Relaxed structures from a DFT study of the reaction O-H* + GaMe3 → O-GaMe2* + CH4 (first ligand exchange) on amorphous SiO2 with 4.1 OH per nm²

They can include metastable forms, forms that only their symmetry keeps from distorting, and reference structures, such as a clean host or a free molecule. Many lattices were held, and may come from another functional. Learned potentials proposed many of the starting structures, and made any amorphous part.

A slab (2 C, 1 Ga, 17 H, 60 O and 29 Si atoms), relaxed in r2SCAN+rVV10 with the first 34 atoms held:
109
Lattice="12.0481 0 0 -0.1842 12.0409 0 0 0 27.5" pbc="T T F"
H 6.495 8.504 6
H 1.397 2.37 6.221
H 5.891 4.253 6.189
H 11.44 11.547 6.235
O 0.269 11.591 6.618
O 0.771 2.226 6.933
O 8.161 3.645 7.092
H 10.633 4.226 7.212
Si 6.606 3.958 7.436
Si 6.571 8.685 7.449
Si 0.771 0.764 7.654
O 7.192 10.182 7.743
H 2.94 4.14 7.884
Si 9.444 3.98 8.027
O 5.941 2.668 8.148
O 7.549 7.546 8.092
O 5.076 8.57 8.086
O 2.237 0.405 8.21
O 6.488 5.182 8.481
O 9.145 0.083 8.704
O 11.695 0.874 8.784
O 9.067 5.368 8.81
O 3.884 10.753 8.875
O 9.703 2.679 8.951
Si 7.654 6.183 8.968
Si 7.948 10.878 9
Si 3.326 0.06 9.347
Si 10.2 1.178 9.301
Si 4.285 9.267 9.312
O 8.806 9.659 9.647
O 2.968 8.441 9.835
O 6.863 11.426 10.101
O 5.329 9.28 10.562
O 2.308 11.819 10.685
Si 3.028 4.283 9.323
O 3.037 5.881 9.441
O 4.477 1.159 9.66
Si 5.37 2.51 9.667
O 4.395 3.744 9.996
O 1.821 3.549 10.121
O 7.344 6.413 10.544
Si 2.854 7.009 10.55
O 6.551 2.611 10.786
O 10.356 1.1 10.903
O 1.397 6.762 11.217
Si 9.162 9.486 11.227
O 11.759 3.265 11.547
O 10.623 10.057 11.52
Si 1.33 3.286 11.647
O 4.122 7.023 11.574
O 9.015 7.97 11.708
Si 7.08 11.526 11.699
O 9.062 3.192 11.758
Si 10.47 2.37 11.913
Si 4.973 8.379 11.911
O 7.99 0.869 12.035
Si 7.63 2.447 11.987
Si 7.695 7.063 11.983
Si 1.985 0.262 12.136
O 8.084 10.33 12.121
O 1.969 1.895 12.219
O 0.295 11.804 12.356
O 6.407 7.936 12.498
O 1.772 4.555 12.582
Si 1.181 6.077 12.676
O 5.798 11.445 12.694
Si 11.382 10.611 12.833
O 4.027 9.237 12.9
O 8.068 6.035 13.163
O 11.713 6.017 13.251
O 2.699 11.551 13.257
O 10.716 1.861 13.419
O 0.167 9.346 13.394
O 7.116 2.8 13.479
O 1.909 7.165 13.655
O 10.333 11.272 13.895
H 7.631 10.103 13.987
Si 3.32 10.229 13.971
Si 1.076 8.397 14.35
Si 5.838 11.427 14.34
Si 10.265 0.741 14.491
Si 8.406 6.471 14.717
O 7.099 10.439 14.737
O 8.708 1.006 14.815
Si 7.377 1.947 14.861
Si 11.457 6.164 14.88
O 8.271 8.039 14.896
O 2.241 9.41 14.875
O 4.493 10.779 14.936
O 6.181 0.844 14.977
O 9.889 5.952 15.122
O 0.024 7.63 15.334
H -0.052 4.157 15.73
O 0.261 5.066 15.707
O 7.423 5.596 15.712
O 11.197 0.992 15.792
H 6.524 5.928 15.799
H 7.423 3.888 15.993
O 7.382 2.917 16.126
H 5.328 8.074 16.109
Ga 7.638 9.131 16.281
H 9.947 10.139 16.402
H 11.022 0.461 16.574
C 5.926 8.458 16.942
C 9.097 10.146 17.091
H 8.775 11.177 17.269
H 5.341 9.238 17.432
H 6.081 7.652 17.666
H 9.42 9.721 18.044

A slab (2 C, 1 Ga, 17 H, 60 O and 29 Si atoms), relaxed in r2SCAN+rVV10 with the first 34 atoms held:
109
Lattice="12.0481 0 0 -0.1842 12.0409 0 0 0 27.5" pbc="T T F"
H 6.495 8.504 6
H 1.397 2.37 6.221
H 5.891 4.253 6.189
H 11.44 11.547 6.235
O 0.269 11.591 6.618
O 0.771 2.226 6.933
O 8.161 3.645 7.092
H 10.633 4.226 7.212
Si 6.606 3.958 7.436
Si 6.571 8.685 7.449
Si 0.771 0.764 7.654
O 7.192 10.182 7.743
H 2.94 4.14 7.884
Si 9.444 3.98 8.027
O 5.941 2.668 8.148
O 7.549 7.546 8.092
O 5.076 8.57 8.086
O 2.237 0.405 8.21
O 6.488 5.182 8.481
O 9.145 0.083 8.704
O 11.695 0.874 8.784
O 9.067 5.368 8.81
O 3.884 10.753 8.875
O 9.703 2.679 8.951
Si 7.654 6.183 8.968
Si 7.948 10.878 9
Si 3.326 0.06 9.347
Si 10.2 1.178 9.301
Si 4.285 9.267 9.312
O 8.806 9.659 9.647
O 2.968 8.441 9.835
O 6.863 11.426 10.101
O 5.329 9.28 10.562
O 2.308 11.819 10.685
Si 3.021 4.293 9.329
O 3.017 5.891 9.45
O 4.472 1.165 9.661
Si 5.371 2.515 9.673
O 4.39 3.749 9.991
O 1.814 3.59 10.157
O 7.324 6.409 10.541
Si 2.856 7.016 10.565
O 6.532 2.625 10.815
O 10.358 1.091 10.902
Si 9.196 9.478 11.216
O 1.411 6.777 11.269
O 10.685 9.992 11.51
O 11.735 3.275 11.554
O 4.137 7.025 11.573
Si 1.304 3.304 11.671
O 9.003 7.961 11.707
Si 7.107 11.494 11.705
O 9.05 3.183 11.764
Si 10.455 2.361 11.912
Si 4.956 8.402 11.908
O 7.973 0.862 12.03
Si 7.617 2.435 12.015
Si 7.653 7.094 11.961
Si 2.011 0.274 12.144
O 8.176 10.362 12.105
O 1.949 1.908 12.224
O 0.339 11.769 12.382
O 6.405 8.006 12.483
O 1.699 4.564 12.651
Si 1.188 6.114 12.737
O 5.853 11.334 12.715
O 3.962 9.252 12.849
Si 11.428 10.563 12.826
O 7.937 6.097 13.201
O 11.718 6.134 13.333
O 2.766 11.617 13.271
O 10.722 1.828 13.407
O 0.216 9.296 13.389
O 7.165 2.771 13.528
O 1.974 7.165 13.707
O 10.375 11.218 13.897
Si 3.37 10.271 13.96
H 5.447 4.642 14.337
Si 1.178 8.435 14.377
Si 5.936 11.327 14.369
Si 10.296 0.698 14.475
H 8.031 10.57 14.575
Si 8.219 6.614 14.728
O 9.724 7.23 14.747
O 8.73 0.889 14.793
Si 11.193 6.587 14.822
O 6.197 0.783 14.918
Si 7.406 1.873 14.902
O 2.286 9.487 14.889
O 7.139 10.337 14.864
O 4.576 10.684 14.934
H 7.077 8.561 15.096
O 7.131 7.613 15.326
C 5.117 4.791 15.368
O 0.173 7.706 15.432
H 4.247 4.149 15.537
H 4.801 5.831 15.489
O 8.193 5.324 15.743
O 11.235 0.967 15.768
H 11.72 4.609 15.818
O 11.029 5.276 15.78
H 9.045 4.889 15.916
O 7.451 2.758 16.197
H 11.015 0.529 16.593
Ga 6.545 4.342 16.626
C 6.785 4.723 18.518
H 6.678 5.792 18.718
H 7.775 4.401 18.848
H 6.041 4.192 19.117

A slab (2 C, 1 Ga, 17 H, 60 O and 29 Si atoms), relaxed in r2SCAN+rVV10 with the first 34 atoms held:
109
Lattice="12.0481 0 0 -0.1842 12.0409 0 0 0 27.5" pbc="T T F"
H 6.495 8.504 6
H 1.397 2.37 6.221
H 5.891 4.253 6.189
H 11.44 11.547 6.235
O 0.269 11.591 6.618
O 0.771 2.226 6.933
O 8.161 3.645 7.092
H 10.633 4.226 7.212
Si 6.606 3.958 7.436
Si 6.571 8.685 7.449
Si 0.771 0.764 7.654
O 7.192 10.182 7.743
H 2.94 4.14 7.884
Si 9.444 3.98 8.027
O 5.941 2.668 8.148
O 7.549 7.546 8.092
O 5.076 8.57 8.086
O 2.237 0.405 8.21
O 6.488 5.182 8.481
O 9.145 0.083 8.704
O 11.695 0.874 8.784
O 9.067 5.368 8.81
O 3.884 10.753 8.875
O 9.703 2.679 8.951
Si 7.654 6.183 8.968
Si 7.948 10.878 9
Si 3.326 0.06 9.347
Si 10.2 1.178 9.301
Si 4.285 9.267 9.312
O 8.806 9.659 9.647
O 2.968 8.441 9.835
O 6.863 11.426 10.101
O 5.329 9.28 10.562
O 2.308 11.819 10.685
Si 3.022 4.292 9.328
O 3.033 5.89 9.447
O 4.476 1.16 9.661
Si 5.371 2.512 9.671
O 4.388 3.742 9.994
O 1.809 3.593 10.15
O 7.324 6.417 10.538
Si 2.861 7.015 10.561
O 6.539 2.616 10.806
O 10.358 1.099 10.903
Si 9.185 9.46 11.218
O 1.415 6.769 11.257
O 10.67 9.988 11.496
O 11.737 3.28 11.564
O 4.135 7.028 11.577
Si 1.306 3.308 11.667
O 8.996 7.951 11.724
Si 7.109 11.501 11.7
O 9.052 3.182 11.784
Si 10.46 2.361 11.925
Si 4.964 8.399 11.912
O 7.983 0.861 12.031
Si 7.618 2.436 12.011
Si 7.65 7.067 11.98
Si 1.996 0.278 12.136
O 8.155 10.345 12.117
O 1.948 1.91 12.216
O 0.321 11.777 12.358
O 6.409 7.999 12.486
O 1.728 4.564 12.64
Si 1.205 6.111 12.728
O 5.855 11.357 12.715
Si 11.418 10.566 12.805
O 3.975 9.264 12.851
O 7.928 6.028 13.175
O 11.745 6.11 13.332
O 2.744 11.618 13.263
O 10.731 1.82 13.415
O 0.225 9.309 13.36
O 7.121 2.757 13.515
O 1.984 7.177 13.69
O 10.349 11.209 13.863
Si 3.354 10.277 13.95
H 7.81 10.159 14.144
Si 1.176 8.442 14.355
Si 5.907 11.332 14.36
Si 10.29 0.68 14.471
Si 8.251 6.432 14.74
O 9.741 7.128 14.73
O 8.737 0.954 14.805
Si 11.228 6.565 14.824
O 7.124 10.317 14.815
Si 7.383 1.874 14.883
O 2.278 9.492 14.883
O 4.542 10.723 14.932
O 6.213 0.756 14.972
O 7.184 7.421 15.347
O 0.174 7.726 15.413
O 8.425 5.047 15.599
O 11.243 0.877 15.766
O 11.171 5.277 15.827
H 11.926 4.693 15.932
H 9.345 4.861 15.854
H 9.739 9.569 16.035
H 7.593 3.711 16.075
O 7.301 2.779 16.189
H 11.256 0.173 16.419
Ga 7.308 8.901 16.471
H 4.8 8.761 16.888
C 9.144 9.406 16.937
C 5.648 9.162 17.447
H 9.641 8.631 17.525
H 9.129 10.325 17.531
H 5.46 10.217 17.656
H 5.709 8.638 18.405

A slab (2 C, 1 Ga, 17 H, 60 O and 29 Si atoms), relaxed in r2SCAN+rVV10 with the first 34 atoms held:
109
Lattice="12.0481 0 0 -0.1842 12.0409 0 0 0 27.5" pbc="T T F"
H 6.495 8.504 6
H 1.397 2.37 6.221
H 5.891 4.253 6.189
H 11.44 11.547 6.236
O 0.269 11.59 6.618
O 0.771 2.226 6.933
O 8.161 3.645 7.092
H 10.634 4.226 7.212
Si 6.606 3.958 7.436
Si 6.571 8.685 7.449
Si 0.771 0.764 7.654
O 7.192 10.182 7.744
H 2.94 4.14 7.884
Si 9.444 3.98 8.027
O 5.941 2.668 8.148
O 7.549 7.546 8.092
O 5.076 8.57 8.086
O 2.237 0.405 8.21
O 6.488 5.182 8.481
O 9.145 0.083 8.704
O 11.695 0.874 8.784
O 9.067 5.368 8.81
O 3.884 10.753 8.875
O 9.703 2.679 8.951
Si 7.654 6.183 8.968
Si 7.948 10.878 9
Si 3.326 0.06 9.346
Si 10.2 1.178 9.301
Si 4.285 9.267 9.312
O 8.806 9.659 9.647
O 2.968 8.441 9.835
O 6.863 11.426 10.101
O 5.329 9.28 10.562
O 2.308 11.819 10.685
Si 3.018 4.293 9.329
O 3.013 5.891 9.451
O 4.472 1.165 9.661
Si 5.37 2.516 9.674
O 4.386 3.749 9.99
O 1.81 3.59 10.157
O 7.322 6.412 10.54
Si 2.856 7.016 10.567
O 6.527 2.63 10.82
O 10.356 1.091 10.902
Si 9.197 9.479 11.216
O 1.412 6.779 11.273
O 10.687 9.991 11.508
O 11.732 3.275 11.556
O 4.138 7.023 11.573
Si 1.301 3.303 11.671
O 9.003 7.962 11.707
Si 7.107 11.493 11.705
O 9.047 3.183 11.767
Si 10.451 2.36 11.913
Si 4.956 8.402 11.909
O 7.969 0.864 12.026
Si 7.613 2.437 12.019
Si 7.653 7.095 11.959
Si 2.011 0.275 12.144
O 8.18 10.364 12.105
O 1.949 1.909 12.224
O 0.338 11.77 12.378
O 6.405 8.008 12.484
O 1.698 4.562 12.651
Si 1.188 6.113 12.739
O 5.855 11.329 12.718
O 3.958 9.251 12.847
Si 11.433 10.561 12.823
O 7.935 6.093 13.195
O 11.718 6.132 13.334
O 2.763 11.616 13.272
O 10.717 1.825 13.407
O 0.226 9.294 13.378
O 7.166 2.766 13.536
O 1.975 7.159 13.714
O 10.386 11.211 13.901
Si 3.368 10.27 13.959
H 5.411 4.657 14.431
Si 1.18 8.433 14.375
Si 5.935 11.32 14.372
Si 10.297 0.692 14.472
H 8.029 10.576 14.613
Si 8.219 6.602 14.724
O 9.721 7.227 14.743
O 8.727 0.866 14.783
Si 11.191 6.588 14.821
O 6.196 0.777 14.923
Si 7.411 1.86 14.905
O 2.285 9.484 14.89
O 7.132 10.325 14.869
O 4.573 10.679 14.934
H 7.068 8.539 15.1
O 7.128 7.593 15.332
O 0.168 7.711 15.43
C 5.114 4.763 15.477
H 4.771 5.787 15.643
H 4.274 4.086 15.657
O 8.211 5.303 15.726
O 11.229 0.975 15.768
H 11.722 4.612 15.821
O 11.031 5.279 15.784
H 9.075 4.896 15.907
O 7.476 2.734 16.207
H 11.023 0.528 16.591
Ga 6.598 4.321 16.671
C 6.938 4.701 18.549
H 7.949 4.384 18.818
H 6.837 5.768 18.759
H 6.236 4.163 19.191

A slab (2 C, 1 Ga, 17 H, 60 O and 29 Si atoms), relaxed in r2SCAN+rVV10 with the first 34 atoms held:
109
Lattice="12.0481 0 0 -0.1842 12.0409 0 0 0 27.5" pbc="T T F"
H 6.495 8.504 6
H 1.397 2.37 6.221
H 5.891 4.253 6.189
H 11.44 11.547 6.235
O 0.269 11.591 6.618
O 0.771 2.226 6.933
O 8.161 3.645 7.092
H 10.633 4.226 7.212
Si 6.606 3.958 7.436
Si 6.571 8.685 7.449
Si 0.771 0.764 7.654
O 7.192 10.182 7.743
H 2.94 4.14 7.884
Si 9.444 3.98 8.027
O 5.941 2.668 8.148
O 7.549 7.546 8.092
O 5.076 8.57 8.086
O 2.237 0.405 8.21
O 6.488 5.182 8.481
O 9.145 0.083 8.704
O 11.695 0.874 8.784
O 9.067 5.368 8.81
O 3.884 10.753 8.875
O 9.703 2.679 8.951
Si 7.654 6.183 8.968
Si 7.948 10.878 9
Si 3.326 0.06 9.347
Si 10.2 1.178 9.301
Si 4.285 9.267 9.312
O 8.806 9.659 9.647
O 2.968 8.441 9.835
O 6.863 11.426 10.101
O 5.329 9.28 10.562
O 2.308 11.819 10.685
Si 3.013 4.295 9.331
O 3 5.891 9.472
O 4.471 1.166 9.662
Si 5.365 2.518 9.668
O 4.387 3.753 9.988
O 1.812 3.58 10.155
O 7.314 6.411 10.536
Si 2.843 7.023 10.583
O 6.535 2.632 10.8
O 10.368 1.097 10.9
Si 9.198 9.474 11.216
O 1.406 6.792 11.302
O 10.689 9.981 11.5
O 11.74 3.284 11.561
O 4.13 7.037 11.588
Si 1.309 3.31 11.675
O 9.002 7.956 11.703
Si 7.12 11.502 11.707
O 9.059 3.194 11.758
Si 10.464 2.366 11.911
Si 4.962 8.406 11.913
O 7.998 0.871 11.997
Si 7.629 2.44 11.984
Si 7.654 7.088 11.954
Si 2.011 0.28 12.142
O 8.177 10.359 12.105
O 1.954 1.912 12.225
O 0.337 11.775 12.366
O 6.411 8.003 12.487
O 1.717 4.569 12.645
Si 1.188 6.111 12.769
Si 11.45 10.549 12.807
O 5.887 11.384 12.754
O 3.996 9.272 12.868
O 7.925 6.063 13.174
O 0.268 9.296 13.346
O 2.765 11.623 13.271
O 10.72 1.82 13.402
O 11.729 6.124 13.378
O 7.156 2.757 13.499
O 1.989 7.158 13.737
O 10.4 11.189 13.886
Si 3.376 10.286 13.968
Si 1.187 8.438 14.379
Si 5.95 11.35 14.406
Si 10.33 0.661 14.459
Si 8.243 6.527 14.706
O 9.704 7.236 14.693
H 8.033 10.584 14.699
O 8.755 0.871 14.76
Si 7.456 1.873 14.856
Si 11.182 6.596 14.859
O 2.301 9.489 14.893
O 7.125 10.321 14.902
O 4.573 10.727 14.948
O 6.251 0.796 15.005
H 7.088 8.565 15.131
H 4.905 5.487 15.293
O 7.131 7.597 15.304
O 0.152 7.75 15.426
O 11.251 0.768 15.781
O 8.087 5.383 15.815
H 7.765 3.799 15.935
O 11.115 5.328 15.861
O 7.566 2.843 16.115
H 11.295 1.609 16.242
H 10.224 5.121 16.181
C 4.982 5.457 16.383
H 4.926 4.413 16.701
H 4.134 5.997 16.81
Ga 6.676 6.221 16.929
H 8.476 7.431 18.234
C 7.503 7.009 18.496
H 6.878 7.8 18.916
H 7.651 6.25 19.268
